Relaxed structures: InP0.9375Sb0.0625/In0.6875Al0.3125As on In0.75Al0.25As(001)

Each layer is strained to the substrate's lattice, and an alloy is one quasirandom cell.

Bulk InP0.9375Sb0.0625, strained in its (001) plane (InP0.9375Sb0.0625), relaxed in r2SCAN+rVV10:
{"group": "P-4m2", "cell": {"a": 8.458, "c": 11.72}, "sites": [["In", "4j", 0, 0.2499, 0.1246], ["In", "4j", 0, 0.265, 0.6349], ["In", "4k", 0.2507, 0.5, 0.375], ["In", "4k", 0.2521, 0.5, 0.8781], ["P", "1a", 0, 0, 0], ["P", "1b", 0.5, 0.5, 0], ["P", "1c", 0.5, 0.5, 0.5], ["P", "2g", 0, 0.5, 0.0002], ["P", "2g", 0, 0.5, 0.4996], ["P", "8l", 0.2525, 0.2531, 0.2466], ["Sb", "1d", 0, 0, 0.5]]}

A superlattice of the two layers (6 Al, 24 As, 42 In, 23 P and 1 Sb atoms), relaxed in r2SCAN:
96
Lattice="8.4584 0 0 0 8.4584 0 0 0 35.3399" pbc="T T T"
In 0.006 0.002 0.811
In 4.224 0.003 0.807
In 0.005 4.227 0.758
In 4.225 4.23 0.791
P 2.11 4.231 2.229
P 6.348 4.234 2.219
P 6.34 8.453 2.243
P 2.119 8.455 2.254
In 2.13 2.119 3.675
In 6.328 2.119 3.665
In 2.114 6.339 3.694
In 6.344 6.339 3.689
P 4.232 2.117 5.138
P 8.456 2.116 5.069
P 4.231 6.342 5.144
P 8.457 6.343 5.137
In 8.457 0.036 6.536
In 8.457 4.194 6.534
In 4.23 0.001 6.593
In 4.23 4.229 6.592
P 2.086 0.031 8.011
P 6.372 0.031 8.013
P 2.087 4.199 8.002
P 6.371 4.199 8.004
In 1.982 6.339 9.39
In 6.476 6.339 9.391
In 2.104 2.121 9.512
In 6.355 2.121 9.513
P 0 2.129 10.979
P 4.229 2.124 10.96
P 0 6.329 10.981
Sb 4.23 6.335 10.965
In -0.001 0.006 12.411
In 4.23 0.131 12.527
In 0 4.222 12.47
In 4.23 4.1 12.558
P 2.086 0.025 13.902
P 6.373 0.026 13.906
P 2.103 4.203 13.968
P 6.356 4.202 13.972
In 2.096 2.083 15.404
In 6.363 2.084 15.412
In 2.132 6.372 15.351
In 6.327 6.372 15.355
P 4.225 1.999 16.847
P 0.004 2.097 16.846
P 0.002 6.361 16.775
P 4.228 6.457 16.843
Al 4.226 0.002 18.185
In 0.006 4.246 18.207
In 4.224 4.226 18.173
In 0.006 8.441 18.273
As 6.211 0.007 19.659
As 2.126 4.232 19.724
As 6.334 4.221 19.703
As 2.249 8.455 19.678
In 6.3 2.111 21.245
In 6.296 6.347 21.205
In 2.159 2.11 21.251
In 2.168 6.347 21.253
As 8.456 2.106 22.741
As 8.439 6.353 22.698
As 4.256 6.24 22.839
As 4.232 2.217 22.87
Al 4.25 4.246 24.284
In 8.433 4.249 24.269
In 4.253 8.443 24.272
In 8.429 8.44 24.263
As 2.221 4.332 25.689
As 6.232 4.229 25.783
As 2.111 8.358 25.756
As 6.343 0.002 25.852
In 2.151 2.125 27.141
Al 6.308 2.12 27.146
Al 2.15 6.338 27.133
Al 6.31 6.339 27.138
As 0.001 6.317 28.393
As 8.357 2.138 28.494
As 4.231 6.437 28.524
As 4.333 2.022 28.619
In 4.25 4.253 30.025
In 8.436 4.257 30.019
Al 4.249 8.437 30.009
In 8.439 8.429 29.969
As 2.206 8.454 31.406
As 2.111 4.23 31.529
As 6.252 8.431 31.452
As 6.346 4.249 31.578
In 2.128 2.08 33.022
In 6.33 2.078 33.036
In 2.131 6.375 33.025
In 6.328 6.375 33.081
As 0.004 2.088 34.566
As 4.225 2.107 34.592
As 0.015 6.37 34.578
As 4.213 6.354 34.607
